Relaxed structures: amorphous Zr0.7P0.3O2.15 on 4H-SiC

The learned potential PET-MAD made the insulator by melting and quenching. DFT then relaxed each cell, the stacks only partly.

A cell of the glass alone (O71P10Zr23), relaxed in r2SCAN:
104
Lattice="11.7687 0.1769 0.0759 0.1769 10.9924 -0.189 0.0759 -0.189 11.4276" pbc="T T T"
Zr 2.188 5.874 0.024
Zr 10.691 5.375 0.098
Zr 4.095 8.643 0.196
O 0.49 3.818 0.404
O 8.183 9.17 0.395
O 9.751 7.093 0.536
Zr 7.443 4.211 0.701
O 2.251 9.691 0.827
O 5.396 3.94 0.95
O 11.507 9.561 0.957
O 0.505 6.309 1.213
Zr 1.589 2.502 1.29
O 2.961 4.215 1.263
O 6.933 6.574 1.303
O 3.422 6.89 1.302
O 0.575 0.697 1.359
O 9.392 4.413 1.411
P 0.928 10.186 1.352
Zr 9.581 8.788 1.707
P 4.286 3.835 1.973
O 5.37 8.405 2.061
P 6.589 7.524 2.484
O 4.132 2.45 2.585
O 9.535 10.71 2.63
P 0.274 6.446 2.753
O 7.276 4.296 2.878
O 7.852 8.247 2.898
O 11.027 7.719 3.038
O 1.016 9.962 2.962
O 4.428 4.806 3.177
O 1.569 2.87 3.288
O 11.423 5.253 3.251
Zr 3.756 6.994 3.348
O 1.635 6.583 3.392
Zr 9.21 4.666 3.549
O 2.871 0.387 3.702
O 5.964 6.725 3.673
O 3.196 8.918 3.669
P 2.3 10.113 3.861
P 9.539 10.989 4.115
O 10.328 3.218 4.391
Zr 6.202 4.575 4.625
O 9.199 6.3 4.585
O 8.321 1.043 4.738
Zr 3.331 2.177 4.659
O 10.73 0.636 4.812
Zr 0.412 3.748 4.839
O 9.494 9.707 4.944
O 3.483 6.444 5.23
O 7.964 3.859 5.296
O 1.765 10.218 5.289
O 5.099 3.042 5.396
O 11.772 8.434 5.638
O 2.009 3.008 5.774
O 11.807 5.63 5.928
Zr 9.282 2.394 6.018
Zr 10.337 7.155 6.02
O 6.037 5.843 6.237
Zr 11.285 10.232 6.154
O 3.825 0.932 6.493
O 4.181 8.928 6.731
O 11.19 3.217 6.83
Zr 3.351 7.165 7.009
Zr 2.913 10.365 7.162
O 9.847 8.997 7.345
O 9.936 0.862 7.353
O 9.628 5.659 7.363
Zr 5.231 2.124 7.532
O 0.678 0.019 7.621
O 6.935 1.302 7.786
P 5.964 5.644 7.753
O 3.632 3.414 7.885
O 2.069 5.402 7.87
O 1.973 8.466 7.86
O 8.787 3.009 7.969
Zr 11.628 5.179 8.049
O 11.564 7.149 8.028
O 6.272 4.152 8.081
O 4.62 6.157 8.248
Zr 11.54 1.828 8.373
O 7.09 6.409 8.446
P 2.555 4.12 8.627
O 1.218 3.304 8.724
Zr 8.483 4.796 8.72
P 9.645 9.133 8.878
O 8.732 10.306 9.209
O 2.738 -0.067 9.32
Zr 8.442 1.371 9.25
O 9.029 7.831 9.365
Zr 0.831 7.858 9.376
O 4.737 1.354 9.464
O 11.038 9.359 9.529
O 10.362 4.57 9.616
O 10.383 1.611 9.859
O 3.036 4.471 10.026
O 0.576 5.937 10.151
P 3.735 0.573 10.33
O 2.676 7.481 10.451
O 5.696 7.812 10.643
O 7.781 2.59 10.746
O 8.001 5.32 10.669
Zr 7.629 7.414 10.839
O 4.562 10.415 10.92
O 2.947 1.499 11.273

A cell of the glass alone (O71P10Zr23), relaxed in r2SCAN:
104
Lattice="11.4254 0.3782 0.2447 0.3782 10.9711 -0.119 0.2447 -0.119 11.5982" pbc="T T T"
O 2.342 7.378 0.442
O 2.998 9.795 0.423
O 11.184 7.928 0.495
O 7.37 1.841 0.603
O 8.146 7.798 0.603
O 4.786 8.005 0.643
Zr 9.587 9.067 0.667
O 10.831 11.045 0.781
P 3.376 8.423 1.015
Zr 2.617 2.813 1.248
Zr 6.464 6.866 1.153
O 0.913 1.729 1.322
Zr 9.329 1.666 1.372
P 9.256 5.15 1.446
O 5.043 3.341 1.481
Zr 0.746 6.147 1.463
O 1.145 4.153 1.747
O 9.771 3.667 1.775
O 7.821 5.282 1.881
Zr 6.189 1.687 2.245
O 6.232 10.689 2.221
O 10.248 5.962 2.284
O 8.613 9.945 2.279
O 3.235 8.448 2.535
O 3.609 1.35 2.565
O 5.334 5.654 2.573
P 4.945 4.23 2.764
O 6.637 8.321 2.826
O 2.008 10.733 2.865
O 7.959 1.494 3.004
P 7.178 9.702 2.967
O 3.435 4.114 3.114
O 1.1 6.995 3.138
O 10.364 1.575 3.274
Zr 11.348 3.321 3.361
P 2.608 0.735 3.581
O 11.188 9.86 3.621
Zr 1.546 8.825 3.708
O 5.761 3.362 3.797
O 1.758 2.003 4.04
O 9.132 7.973 3.997
Zr 9.648 10.991 4.032
O 0.898 4.402 4.265
O 7.467 10.283 4.363
O 3.717 11.013 4.606
Zr 2.67 3.799 5.084
O 10.263 3.716 5.26
P 9.289 8.122 5.451
O 4.302 4.91 5.648
O 1.568 8.761 5.738
O 8.93 1.227 5.763
O 9.502 9.644 5.861
O 3.678 2.345 6.007
O 10.505 7.296 5.99
Zr 11.25 5.445 6.1
O 3.714 7.54 6.146
O 6.032 1.317 6.16
Zr 5.593 3.342 6.19
O 8.054 7.675 6.284
Zr 4.28 0.249 6.611
O 1.803 4.953 6.607
O 7.404 3.895 6.706
Zr 7.915 10.973 6.688
P 2.671 8.502 6.768
Zr 9.163 2.955 6.949
O 6.156 9.812 6.948
O 3.267 9.815 7.208
Zr 3.65 5.864 7.394
O 10.156 4.759 7.6
Zr 6.926 7.949 7.914
O 2.165 7.65 7.96
O 7.938 1.491 8.131
O 4.843 4.082 8.064
O 5.476 6.588 8.108
O 10.541 2.059 8.324
O 4.106 1.039 8.386
O 8.34 9.712 8.371
O 8.032 6.43 8.847
O 2.346 3.595 9.258
Zr 6.493 5.008 9.294
O 8.26 3.898 9.389
O 11.049 7.081 9.409
Zr 9.815 5.522 9.505
O 3.048 5.949 9.519
Zr 4.035 2.409 9.676
P 10.931 2.382 9.765
P 7.716 9.899 9.802
O 11.107 3.87 9.932
O 6.772 8.71 9.891
O 0.706 1.187 9.986
Zr 1.261 7.438 10.004
O 6.585 0.236 10.063
Zr 7.679 2.057 10.079
O 5.918 3.009 10.13
O 1.227 9.344 10.235
P 2.471 4.726 10.276
O 9.738 1.96 10.747
O 8.925 9.943 10.746
O 1.219 5.297 10.922
O 6.341 5.716 11.07
O 3.186 1.459 11.253
O 3.431 4.17 11.35
Zr 1.306 -0.051 11.541
O 9.652 5.297 11.564

A cell of the glass alone (O71P10Zr23), relaxed in r2SCAN:
104
Lattice="11.44 0.2259 0.1489 0.2259 11.1013 0.0733 0.1489 0.0733 11.283" pbc="T T T"
P 1.584 10.704 0.122
O 3.825 7.644 0.169
Zr 1.655 7.359 0.288
Zr 6.347 4.735 0.363
O 9.087 7.995 0.694
O 1.251 9.326 0.73
O 5.257 9.602 0.805
O 8.107 5.608 0.853
O 8.295 10.58 0.9
O 1.583 0.679 1.092
P 4.754 8.199 1.255
O 2.611 3.441 1.355
O 5.931 7.222 1.375
Zr 6.69 10.928 1.866
O 1.619 6.785 2.109
Zr 7.978 7.208 2.188
O 6.663 1.626 2.499
O 5.787 4.407 2.471
O 3.986 8.476 2.563
O 4.042 0.935 2.681
Zr 2.086 1.903 2.729
O 7.565 8.99 2.905
O 0.185 2.506 3.276
O 4.089 5.995 3.384
O 9.485 6.641 3.451
Zr 5.242 2.398 3.642
P 5.454 5.409 3.663
O 1.794 0.196 3.788
O 6.588 6.422 3.85
Zr 2.284 7.017 3.935
Zr 3.829 10.232 3.886
O 5.856 10.352 3.876
O 3.24 2.962 4.105
O 9.454 2.07 4.618
O 2.373 8.901 4.624
P 10.075 7.239 4.734
O 11.603 7.311 4.671
P 10.888 2.601 4.77
O 5.342 4.415 4.857
O 9.399 8.621 4.906
Zr 7.052 9.059 4.884
O 1.82 5.247 4.96
O 5.96 1.654 5.336
O 10.823 3.97 5.449
O 0.255 1.424 5.51
O 8.016 10.668 5.527
O 5.091 8.592 5.696
Zr 1.588 10.801 5.808
O 3.743 10.97 5.787
Zr 3.327 4.263 5.924
O 3.675 6.577 5.917
Zr 7.986 1.548 6.012
O 9.805 6.425 5.998
Zr 0.243 5.298 6.294
O 7.791 3.587 6.429
O 11.449 9.96 6.478
P 4.241 7.771 6.648
O 3.569 2.392 6.723
Zr 9.496 9.759 6.774
O 7.689 8.488 6.924
O 9.474 0.68 7.133
Zr 4.879 0.793 7.052
O 1.599 3.911 7.118
O 3.003 8.611 7.214
O 1.048 7.003 7.349
O 1.368 0.582 7.691
O 6.857 1.141 7.782
P 7.618 4.156 7.816
O 7.718 5.646 7.84
O 3.911 4.783 7.946
O 5.032 7.317 7.9
O 5.198 10.147 8.136
P 1.799 8.023 8.173
Zr 2.24 2.317 8.266
O 10.731 5.068 8.319
O 8.893 3.41 8.63
O 6.504 3.572 8.642
Zr 7.124 7.549 8.6
Zr 10.914 0.279 8.722
O 1.089 9.198 8.728
O 9.938 9.67 8.766
O 4.064 1.271 8.9
O 11.235 2.603 8.896
P 10.372 3.835 9.122
O 2.597 7.331 9.303
Zr 4.179 5.875 9.434
O 8.904 7.421 9.487
Zr 7.393 1.792 9.733
O 9.04 0.68 9.841
O 7.008 9.208 9.871
O 6.118 6.139 10.043
Zr 4.96 10.662 9.992
O 2.333 3.032 10.211
O 0.341 0.095 10.427
O 10.217 4.263 10.57
Zr 8.826 9.595 10.557
O 3.025 10.561 10.593
Zr 9.798 6.341 10.825
O 6.096 0.729 10.86
O 4.517 4.15 10.917
O 2.526 5.401 10.909
O 11.566 7.051 10.951
O 7.37 3.244 11.14
P 2.986 3.957 11.224

A cell of the glass alone (O71P10Zr23), relaxed in r2SCAN:
104
Lattice="11.5425 0.0209 0.1663 0.0209 11.3092 -0.2683 0.1663 -0.2683 11.2867" pbc="T T T"
O 3.691 8.359 -0.069
Zr 5.237 10.091 -0.034
Zr 9.117 9.874 0.07
P 10.057 3.218 0.619
O 6.671 3.3 0.836
Zr 7.525 1.339 0.94
O 4.066 2.98 0.892
P 2.53 3.206 0.882
O 2.088 1.677 1.004
P 7.063 7.389 0.985
O 8.607 7.616 1.057
O 1.276 7.806 1.136
O 6.465 8.806 1.135
O 5.699 0.615 1.168
O 9.341 4.366 1.332
O 10.734 2.171 1.514
O 3.83 10.429 1.511
O 8.776 11.259 1.667
Zr 10.828 7.386 1.786
Zr 3.95 1.081 2.13
O 6.666 6.398 2.142
O 2.096 3.88 2.153
Zr 3.074 8.432 2.183
O 3.436 6.282 2.258
Zr 7.581 4.359 2.435
O 11.512 5.736 2.474
O 8.118 2.323 2.692
O 1.585 9.973 3.023
O 10.745 8.574 3.28
Zr 1.623 5.521 3.402
O 4.598 8.309 3.403
Zr 9.673 1.181 3.5
O 5.227 1.795 3.573
O 5.648 4.242 3.589
O 0.156 0.685 3.676
O 2.658 0.921 3.73
Zr 4.823 6.395 3.712
O 1.898 7.593 3.656
P 1.488 0.012 4.035
O 8.387 4.958 4.056
P 5.45 2.981 4.512
Zr 0.56 8.685 4.635
O 9.836 2.678 4.804
O 1.082 4.056 4.855
O 3.315 5.583 4.863
O 9.205 0.038 5.127
O 11.613 6.629 5.098
O 1.54 10.832 5.24
O 6.742 2.827 5.318
O 6.014 6.796 5.394
O 4.293 3.129 5.473
Zr 8.337 4.029 5.8
O 10.69 9.677 6.006
Zr 2.65 4.157 6.179
O 10.315 4.857 6.233
P 9.906 10.968 6.204
Zr 11.22 2.863 6.349
O 1.759 8.067 6.376
O 1.66 2.243 6.479
P 11.257 6.05 6.465
P 6.615 6.778 6.784
O 10.907 0.776 6.866
O 7.631 5.625 6.864
O 0.941 5.511 7.074
O 7.275 8.132 7.13
O 9.096 2.915 7.338
O 10.525 7.117 7.264
O 8.858 10.765 7.304
Zr 1.891 0.533 7.472
O 2.577 9.958 7.73
O 5.521 6.498 7.83
P 2.021 8.55 7.768
O 3.821 0.942 7.958
O 6.065 11.109 8.023
O 2.81 4.198 8.168
O 11.365 3.404 8.334
Zr 7.498 9.667 8.463
O 0.717 8.589 8.642
O 2.971 7.698 8.695
P 4.903 0.558 8.973
O 1.112 0.946 9.219
Zr 9.325 3.593 9.202
Zr 1.199 4.406 9.239
Zr 10.506 7.261 9.306
O 9.705 5.511 9.448
O 7.379 3.883 9.472
O 8.978 8.65 9.499
O 5.44 1.863 9.574
O 5.978 8.742 9.585
Zr 4.893 6.955 9.7
O 0.779 6.27 9.89
O 4.385 11.031 9.882
O 4.549 5.145 10.299
Zr 5.766 3.607 10.501
O 7.611 10.662 10.549
Zr 1.714 8.138 10.575
O 10.524 10.927 10.749
O 11.129 3.504 10.827
O 2.202 3.523 10.878
Zr 0.727 0.44 11.046
O 9.143 2.193 11.012
O 6.727 6.503 10.973
O 1.645 10.076 10.974
O 10.932 8.226 11.202

A cell of the glass alone (O71P10Zr23), relaxed in r2SCAN:
104
Lattice="11.7675 0.1109 -0.5095 0.1109 11.6303 0.0456 -0.5095 0.0456 11.159" pbc="T T T"
O 9.95 5.597 -0.272
P 10.963 11.264 -0.231
P 10.207 7.096 -0.053
O 5.336 7.149 -0.001
Zr 4.061 8.747 -0.042
O 9.391 3.223 0.076
P 4.797 5.719 0.069
O 0.484 0.165 0.228
O 6.932 2.892 0.749
Zr 11.234 3.816 0.715
O 0.73 5.31 1.136
O 10.638 10.623 1.113
O 7.507 5.431 1.196
O 2.882 7.36 1.287
O 4.219 10.147 1.312
O 10.474 7.457 1.371
O 4.745 5.274 1.556
Zr 6.598 4.055 2.312
O 6.178 0.315 2.358
O 3.173 1.532 2.522
O 0.179 2.412 2.562
O 10.4 4.93 2.726
O 8.737 11.724 2.841
Zr 4.443 11.175 2.948
Zr 10.328 10.426 3.137
Zr 3.421 6.68 3.174
Zr 11.372 6.956 3.159
P 7.333 0.776 3.261
O 7.422 2.287 3.303
O 4.772 3.509 3.274
O 0.469 9.184 3.39
O 1.423 6.341 3.519
O 9.711 8.58 3.533
O 2.257 11.006 3.545
P 3.784 2.447 3.641
O 7.979 4.796 3.684
O 5.272 7.349 3.66
Zr 1.217 1.375 3.845
O 2.884 8.623 3.828
O 11.451 0.237 3.874
P 9.46 4.82 3.973
P 1.773 9.609 4.078
O 4.524 1.31 4.426
O 2.568 2.963 4.387
O 5.114 10.134 4.42
O 7.086 0.29 4.713
O 9.81 6.147 4.702
O 9.858 3.599 4.825
Zr 5.824 8.411 5.191
O 3.455 6.016 5.251
O -0.096 7.652 5.515
Zr 9.547 8.189 5.544
O 10.135 10.269 5.45
O 7.758 9.166 5.564
O 1.524 9.806 5.598
O 1.357 1.26 6.012
Zr 5.639 1.255 6.175
O 6.662 6.645 6.238
O 9.956 1.024 6.377
O 4.334 7.98 6.539
Zr 8.368 11.223 6.463
Zr 9.153 2.939 6.648
O 5.427 3.125 6.635
P 3.637 6.594 6.643
Zr 0.026 11.572 6.613
O 8.167 4.738 6.778
O 7.641 1.631 6.865
Zr 0.918 8.306 7.023
O 3.964 0.7 7.196
P 7.585 6.068 7.291
O 2.269 6.895 7.328
O 10.833 8.241 7.31
O 6.331 11.146 7.251
O 8.699 7.147 7.481
O 4.337 5.647 7.597
O 0.722 10.082 7.942
Zr 2.297 1.677 8.01
O 10.452 3.698 7.986
O 8.72 10.211 8.084
O 1.161 3.365 8.389
Zr 5.157 3.965 8.391
O 0.466 0.784 8.466
O 6.991 5.751 8.679
Zr 9.593 8.686 8.814
Zr 4.938 11.202 8.836
O 3.743 2.791 8.893
P 0.019 3.891 9.24
O 6.972 3.115 9.292
O 2.776 0.109 9.435
O 0.243 5.392 9.45
O 4.543 9.449 9.525
O 10.682 10.215 9.831
Zr 1.088 10.889 9.791
O 6.027 0.434 10.074
O 10.926 7.579 10.244
O 1.715 8.894 10.262
O 5.239 4.852 10.431
O 9.184 0.588 10.482
O 2.912 5.663 10.543
O 8.546 7.924 10.458
Zr 7.395 1.711 10.641
O -0.12 3.209 10.622
Zr 7.477 4.745 10.655
Zr 1.085 6.527 11.054

A cell of the glass alone (O71P10Zr23), relaxed in r2SCAN:
104
Lattice="11.6061 0.0941 -0.3589 0.0941 11.4125 0.1106 -0.3589 0.1106 11.1859" pbc="T T T"
O 3.11 0.532 -0.064
O 11.438 8.072 -0.05
O 2.688 6.62 0.241
O 8.079 10.365 0.25
O 0.819 3.207 0.407
Zr 9.416 0.38 0.457
O 10.487 4.854 0.462
Zr 4.111 2.208 0.677
O 3.668 4.21 0.807
P 6.917 9.424 0.793
O 5.703 10.329 0.864
O 7.707 3.804 1.107
P 0.123 4.103 1.471
Zr 3.786 10.505 1.526
O 10.906 10.97 1.525
O 8.001 1.321 1.599
O 1.207 5.175 1.687
O 2 9.397 1.707
O 5.772 2.466 1.988
P 7.277 2.621 1.982
Zr 3.391 5.791 2.17
O 7.206 8.878 2.172
O 3.611 0.988 2.265
O 11.289 3.467 2.378
O 5.059 6.82 2.438
O 10.599 8.228 2.939
O 8.467 6.792 3.132
Zr 0.393 9.682 3.116
O 4.52 10.193 3.33
O 7.772 2.951 3.405
O 3.717 4.179 3.491
Zr 6.573 7.433 3.544
O 2.475 6.69 3.745
P 9.812 7.211 3.778
O 10.607 5.96 4.089
Zr 4.264 0.524 4.222
Zr 11.22 3.876 4.447
O 0.59 11.118 4.35
O 2.761 2.109 4.589
O 6.287 5.603 4.645
O 1.583 8.796 4.625
P 2.925 3.638 4.678
O 1.561 4.307 4.707
O 8.344 0.162 4.823
O 5.884 1.428 5.014
P 2.414 7.596 4.973
O 9.432 7.946 5.088
Zr 7.616 2.22 5.219
O 9.325 3.668 5.44
O 3.862 7.944 5.376
O 0.024 2.081 5.542
O 6.645 8.24 5.455
O 3.247 11.191 5.706
Zr 1.323 0.575 5.863
O 3.633 3.955 6.015
P 6.535 5.288 6.1
O 1.773 6.917 6.211
P 8.787 11.173 6.346
O 6.808 3.823 6.387
O 9.942 10.185 6.543
O 7.837 6.066 6.572
O 8.89 1.171 6.896
O -0.119 4.743 6.89
Zr 5.208 7.887 6.905
Zr 8.507 8.186 6.861
Zr 9.528 4.87 6.986
O 5.421 5.864 7.01
O 7.658 10.428 7.111
O 2.17 1.901 7.533
O 10.099 6.831 7.536
O 0.651 11.115 7.675
Zr 0.783 6.266 7.842
Zr 3.328 3.365 7.946
O 6.814 8.315 8.084
O 5.066 2.335 8.251
O 3.939 8.571 8.331
Zr 11.138 10.094 8.498
O 9.277 3.819 8.617
O 2.341 5.145 8.612
O 3.111 10.906 8.667
Zr 9.584 1.8 8.826
O 9.24 8.836 8.815
O 0.501 8.154 8.985
O 7.13 1.017 9.1
O -0.145 1.662 9.253
P 3.964 9.814 9.258
Zr 7.403 9.997 9.284
O 5.398 10.357 9.284
Zr 1.697 0.858 9.369
P 6.082 2.113 9.392
O 6.809 3.449 9.592
O 9.53 11.237 9.636
O 0.076 5.657 9.775
Zr 10.152 7.093 9.765
O 2.669 2.905 9.941
O 8.448 6.148 9.958
O 0.792 10.479 10.29
Zr 8.412 4.297 10.609
O 3.388 9.361 10.631
O 5.298 1.768 10.656
Zr 1.748 4.749 10.662
O 9.267 2.309 10.77
O 6.596 8.56 10.809
Zr 1.351 8.519 11.076
